Relaxed structures from a DFT study of MoO2Cl2 adsorbed on Mo(321) precovered with 7.2 CH3 per nm²

They can include metastable forms and reference structures, such as a clean host or a free molecule. Learned potentials proposed many of the starting structures, and made any amorphous part.

A slab (C8Cl2H24Mo67O2), relaxed in rev-vdW-DF2 with the first 30 atoms held:
103
Lattice="9.9571 0 0 -1.9914 11.1768 0 0 0 25" pbc="T T F"
Mo 0 0 6
Mo 7.966 1.863 6
Mo 5.974 3.726 6
Mo 3.983 5.588 6
Mo 1.991 7.451 6
Mo 0 9.314 6
Mo 2.987 0.532 6.841
Mo 0.996 2.395 6.841
Mo 8.961 4.258 6.841
Mo 6.97 6.121 6.841
Mo 4.978 7.983 6.841
Mo 2.987 9.846 6.841
Mo 5.974 1.065 7.683
Mo 3.983 2.927 7.683
Mo 1.991 4.79 7.683
Mo 0 6.653 7.683
Mo 7.966 8.516 7.683
Mo 5.974 10.379 7.683
Mo 8.961 1.597 8.525
Mo 6.97 3.46 8.525
Mo 4.978 5.322 8.525
Mo 2.987 7.185 8.525
Mo 0.996 9.048 8.525
Mo -0.996 10.911 8.525
Mo 3.983 0.266 9.366
Mo 1.991 2.129 9.366
Mo 0 3.992 9.366
Mo 7.966 5.854 9.366
Mo 5.974 7.717 9.366
Mo 3.983 9.58 9.366
Mo 6.972 0.813 10.238
Mo 4.985 2.657 10.229
Mo 3.011 4.521 10.209
Mo 1.02 6.397 10.172
Mo -0.978 8.259 10.195
Mo 6.97 10.139 10.205
Mo 0.027 10.628 11.014
Mo 0.023 1.338 11.062
Mo 7.998 3.179 11.075
Mo 6.004 5.048 11.052
Mo 4.026 6.904 11.05
Mo 2.028 8.759 11.059
Mo -0.961 5.588 11.837
Mo 6.991 7.503 11.84
Mo 1.031 3.729 11.89
Mo 4.965 9.309 11.885
Mo 2.968 11.174 11.942
Mo 3.032 1.864 11.962
Mo 2.014 6.078 12.722
Mo -0.012 7.932 12.713
Mo 7.951 9.84 12.689
Mo 7.911 0.424 12.77
Mo 6.011 2.336 12.799
Mo 4.07 4.201 12.824
Mo 0.898 1.054 13.428
Mo 7.064 4.922 13.395
Mo 5.088 6.771 13.531
Mo 0.962 10.369 13.48
Mo 8.95 2.954 13.554
Mo 2.969 8.496 13.604
Mo 8.06 7.249 14.3
Mo 1.97 3.434 14.383
Mo -0.055 5.369 14.362
Mo 5.983 9.05 14.367
Mo 3.931 10.864 14.403
Mo 3.67 1.325 14.611
H 6.054 2.56 14.801
C 6.936 3.283 14.839
O 3.912 3.931 14.859
Mo 2.957 5.74 15.097
C 9.33 1.374 15.222
H 0.233 0.674 15.407
H 8.445 0.736 15.394
H 6.478 4.164 15.364
H 0.445 9.717 15.364
H 7.605 2.835 15.588
O 1.285 4.897 15.759
C 0.762 10.729 15.766
H -1.203 8.652 15.934
H 9.409 2.107 16.044
Cl 5.132 6.268 16.03
Cl 2.206 7.861 15.982
C 7.655 8.835 15.959
H 7.603 9.939 15.975
C 8.745 6.035 16.219
C 4.883 9.766 16.24
C 5.343 1.085 16.258
H 6.452 1.082 16.27
H -0.141 11.088 16.274
C 2.326 2.39 16.399
H 5.109 2.147 16.453
H 8.822 4.953 16.455
H 7.691 6.275 16.452
H 5.076 8.713 16.518
H 3.809 9.86 16.491
H 1.505 10.454 16.527
H 3.052 1.641 16.763
H 1.352 2.04 16.765
H 2.614 3.309 16.927
H -0.562 6.582 16.918
H 7.277 8.454 16.919
H 5.451 10.415 16.924
H 5.015 0.506 17.134

A slab (C8Cl2H24Mo67O2), relaxed in rev-vdW-DF2 with the first 30 atoms held:
103
Lattice="9.9571 0 0 -1.9914 11.1768 0 0 0 25" pbc="T T F"
Mo 0 0 6
Mo 7.966 1.863 6
Mo 5.974 3.726 6
Mo 3.983 5.588 6
Mo 1.991 7.451 6
Mo 0 9.314 6
Mo 2.987 0.532 6.841
Mo 0.996 2.395 6.841
Mo 8.961 4.258 6.841
Mo 6.97 6.121 6.841
Mo 4.978 7.983 6.841
Mo 2.987 9.846 6.841
Mo 5.974 1.065 7.683
Mo 3.983 2.927 7.683
Mo 1.991 4.79 7.683
Mo 0 6.653 7.683
Mo 7.966 8.516 7.683
Mo 5.974 10.379 7.683
Mo 8.961 1.597 8.525
Mo 6.97 3.46 8.525
Mo 4.978 5.322 8.525
Mo 2.987 7.185 8.525
Mo 0.996 9.048 8.525
Mo -0.996 10.911 8.525
Mo 3.983 0.266 9.366
Mo 1.991 2.129 9.366
Mo 0 3.992 9.366
Mo 7.966 5.854 9.366
Mo 5.974 7.717 9.366
Mo 3.983 9.58 9.366
Mo 6.975 0.806 10.242
Mo 4.99 2.668 10.219
Mo 3.003 4.537 10.206
Mo 1.005 6.411 10.191
Mo -0.973 8.25 10.214
Mo 6.973 10.125 10.227
Mo 0.012 1.329 11.044
Mo 0.041 10.623 11.014
Mo 8.007 3.177 11.082
Mo 5.999 5.049 11.058
Mo 4.022 6.898 11.057
Mo 2.03 8.764 11.074
Mo 4.998 0.006 11.905
Mo 3.015 1.871 11.855
Mo 1.028 3.736 11.882
Mo -0.965 5.598 11.865
Mo 6.991 7.495 11.871
Mo 4.961 9.305 11.905
Mo 2.004 6.078 12.748
Mo 7.953 9.801 12.709
Mo 7.941 0.412 12.831
Mo 6.028 2.326 12.793
Mo 4.056 4.175 12.816
Mo -0.012 7.972 12.806
Mo 0.928 1.056 13.363
Mo 7.034 4.928 13.412
Mo 0.983 10.423 13.443
Mo 8.94 2.968 13.554
Mo 5.067 6.747 13.555
Mo 2.98 8.492 13.576
Mo 1.897 3.408 14.316
Mo 3.819 1.541 14.396
Mo -0.087 5.314 14.388
Mo 8.002 7.208 14.373
Mo 5.902 9.02 14.409
Mo 3.83 10.903 14.406
H 6.154 2.461 14.807
C 6.981 3.248 14.851
O 3.853 3.817 14.869
C -0.141 9.183 14.921
C 9.198 1.159 14.997
H 8.35 0.429 15.095
Mo 2.916 5.648 15.101
H 0.14 0.523 15.249
H -1.066 9.684 15.215
H 6.454 4.126 15.317
H 0.699 9.861 15.338
H 0.053 8.318 15.574
H 7.619 2.876 15.665
O 1.273 4.764 15.795
H 9.115 1.829 15.873
Cl 5.078 6.141 16.028
Cl 2.266 7.739 16.069
C 5.171 1.081 16.245
C 2.297 1.866 16.154
H 1.268 2.274 16.241
C 7.241 8.545 16.243
C 4.665 9.738 16.213
C 8.694 5.863 16.256
H 2.185 0.797 16.4
H 6.261 1.009 16.424
H 4.964 2.154 16.416
H 8.82 4.772 16.424
H 7.267 9.641 16.406
H 3.579 9.912 16.375
H 7.633 6.038 16.504
H 8.258 8.231 16.515
H 4.739 8.672 16.478
H 2.88 2.372 16.938
H 4.659 0.518 17.038
H -0.633 6.377 17
H 6.585 8.099 17
H 5.207 10.332 16.965

A slab (C8Cl2H24Mo67O2), relaxed in rev-vdW-DF2 with the first 30 atoms held:
103
Lattice="9.9571 0 0 -1.9914 11.1768 0 0 0 25" pbc="T T F"
Mo 0 0 6
Mo 7.966 1.863 6
Mo 5.974 3.726 6
Mo 3.983 5.588 6
Mo 1.991 7.451 6
Mo 0 9.314 6
Mo 2.987 0.532 6.841
Mo 0.996 2.395 6.841
Mo 8.961 4.258 6.841
Mo 6.97 6.121 6.841
Mo 4.978 7.983 6.841
Mo 2.987 9.846 6.841
Mo 5.974 1.065 7.683
Mo 3.983 2.927 7.683
Mo 1.991 4.79 7.683
Mo 0 6.653 7.683
Mo 7.966 8.516 7.683
Mo 5.974 10.379 7.683
Mo 8.961 1.597 8.525
Mo 6.97 3.46 8.525
Mo 4.978 5.322 8.525
Mo 2.987 7.185 8.525
Mo 0.996 9.048 8.525
Mo -0.996 10.911 8.525
Mo 3.983 0.266 9.366
Mo 1.991 2.129 9.366
Mo 0 3.992 9.366
Mo 7.966 5.854 9.366
Mo 5.974 7.717 9.366
Mo 3.983 9.58 9.366
Mo 6.974 0.813 10.248
Mo 4.993 2.66 10.228
Mo 3.009 4.527 10.202
Mo 1.017 6.405 10.174
Mo -0.983 8.263 10.2
Mo 6.963 10.137 10.21
Mo 0.037 10.622 11.018
Mo 0.026 1.326 11.058
Mo 8.011 3.171 11.081
Mo 6.005 5.047 11.052
Mo 4.019 6.906 11.052
Mo 2.015 8.778 11.083
Mo -0.959 5.6 11.842
Mo 6.983 7.499 11.842
Mo 3.016 1.845 11.89
Mo 1.036 3.737 11.876
Mo 4.96 9.316 11.892
Mo 2.983 11.164 11.936
Mo 2.012 6.082 12.724
Mo -0.019 7.953 12.728
Mo 7.954 9.814 12.692
Mo 7.939 0.428 12.818
Mo 6.019 2.327 12.803
Mo 4.064 4.184 12.809
Mo 0.953 1.032 13.409
Mo 7.057 4.927 13.392
Mo 8.963 2.97 13.532
Mo 5.074 6.759 13.527
Mo 2.93 8.524 13.61
Mo 0.934 10.392 13.631
Mo 1.941 3.424 14.334
Mo 8.045 7.227 14.307
Mo 3.866 1.52 14.402
Mo -0.048 5.362 14.366
Mo 5.932 9.024 14.366
Mo 3.881 10.887 14.414
H 6.182 2.505 14.827
C 7 3.292 14.858
O 3.91 3.838 14.855
C 9.213 1.212 15.022
H 8.34 0.516 15.123
Mo 2.959 5.67 15.095
H 0.125 0.542 15.27
H 6.48 4.166 15.336
H 7.667 2.926 15.651
O 1.293 4.826 15.769
H 0.259 9.169 15.781
C 0.457 10.249 15.796
H 9.163 1.896 15.889
Cl 5.123 6.217 16.025
Cl 2.238 7.769 15.983
H -1.382 8.516 16.037
C 7.488 8.746 16.004
H 7.493 9.847 16.086
C 5.266 1.114 16.246
C 2.237 2.189 16.224
C 8.746 6.003 16.226
C 4.787 9.748 16.233
H -0.427 10.743 16.211
H 6.361 1.084 16.398
H 2.803 1.264 16.431
H 5.016 2.175 16.44
H 1.213 1.953 16.54
H 8.85 4.921 16.452
H 7.688 6.216 16.465
H 4.939 8.692 16.515
H 3.709 9.874 16.458
H 1.295 10.402 16.489
H 2.649 2.961 16.892
H -0.572 6.554 16.932
H 7.05 8.33 16.923
H 5.353 10.381 16.934
H 4.802 0.524 17.049

A slab (C8H24Mo66), relaxed in rev-vdW-DF2 with the first 30 atoms held:
98
Lattice="9.9571 0 0 -1.9914 11.1768 0 0 0 25" pbc="T T F"
Mo 0 0 6
Mo 7.966 1.863 6
Mo 5.974 3.726 6
Mo 3.983 5.588 6
Mo 1.991 7.451 6
Mo 0 9.314 6
Mo 2.987 0.532 6.841
Mo 0.996 2.395 6.841
Mo 8.961 4.258 6.841
Mo 6.97 6.121 6.841
Mo 4.978 7.983 6.841
Mo 2.987 9.846 6.841
Mo 5.974 1.065 7.683
Mo 3.983 2.927 7.683
Mo 1.991 4.79 7.683
Mo 0 6.653 7.683
Mo 7.966 8.516 7.683
Mo 5.974 10.379 7.683
Mo 8.961 1.597 8.525
Mo 6.97 3.46 8.525
Mo 4.978 5.322 8.525
Mo 2.987 7.185 8.525
Mo 0.996 9.048 8.525
Mo -0.996 10.911 8.525
Mo 3.983 0.266 9.366
Mo 1.991 2.129 9.366
Mo 0 3.992 9.366
Mo 7.966 5.854 9.366
Mo 5.974 7.717 9.366
Mo 3.983 9.58 9.366
Mo 6.978 0.816 10.249
Mo 4.991 2.651 10.223
Mo 3.015 4.519 10.218
Mo 1.021 6.399 10.197
Mo -0.98 8.255 10.203
Mo 6.981 10.133 10.213
Mo 6.02 5.034 11.05
Mo 4.023 6.891 11.048
Mo 0.026 10.629 11.038
Mo 0.025 1.336 11.069
Mo 7.992 3.17 11.093
Mo 2.02 8.778 11.062
Mo 1.023 3.729 11.831
Mo 4.963 0.019 11.936
Mo 3.031 1.862 11.931
Mo -0.963 5.58 11.882
Mo 6.976 7.492 11.86
Mo 4.969 9.316 11.857
Mo 2.009 6.072 12.736
Mo -0.013 7.94 12.746
Mo 7.947 9.814 12.722
Mo 7.924 0.422 12.769
Mo 4.002 4.213 12.768
Mo 5.985 2.379 12.85
Mo 0.952 1.083 13.438
Mo 7.01 4.947 13.441
Mo 4.992 6.703 13.437
Mo 2.979 8.522 13.43
Mo 0.959 10.372 13.522
Mo 8.995 2.956 13.595
Mo 0.026 5.288 14.236
Mo 2.036 3.472 14.288
Mo 8.02 7.234 14.348
Mo 5.91 8.969 14.357
Mo 3.934 10.832 14.365
Mo 3.785 1.386 14.509
H 6.111 2.594 14.871
C 7.017 3.289 14.887
C 9.453 1.421 15.292
H 0.309 0.655 15.419
H 6.58 4.225 15.365
H 8.543 0.831 15.497
H 0.292 9.915 15.468
H 7.66 2.867 15.673
C 0.771 10.888 15.81
C 7.449 8.726 16.046
H -0.341 2.136 16.119
H -1.398 8.72 16.073
C 4.492 9.351 16.139
H 7.218 9.815 16.078
C 5.487 0.933 16.219
C -0.918 6.142 16.163
H 4.71 8.262 16.233
H 3.387 9.38 16.24
H 1.945 0.214 16.349
H 6.592 1.002 16.289
C 2.791 2.889 16.272
H -0.435 5.133 16.335
H 5.17 1.972 16.424
H 1.513 10.555 16.547
H 1.733 3.007 16.608
H 3.35 3.8 16.556
H 8.053 6.018 16.646
H -0.32 6.855 16.751
H 3.17 2.054 16.877
H 7.074 8.273 16.977
H 4.927 9.868 17.009
H 5.138 0.315 17.058
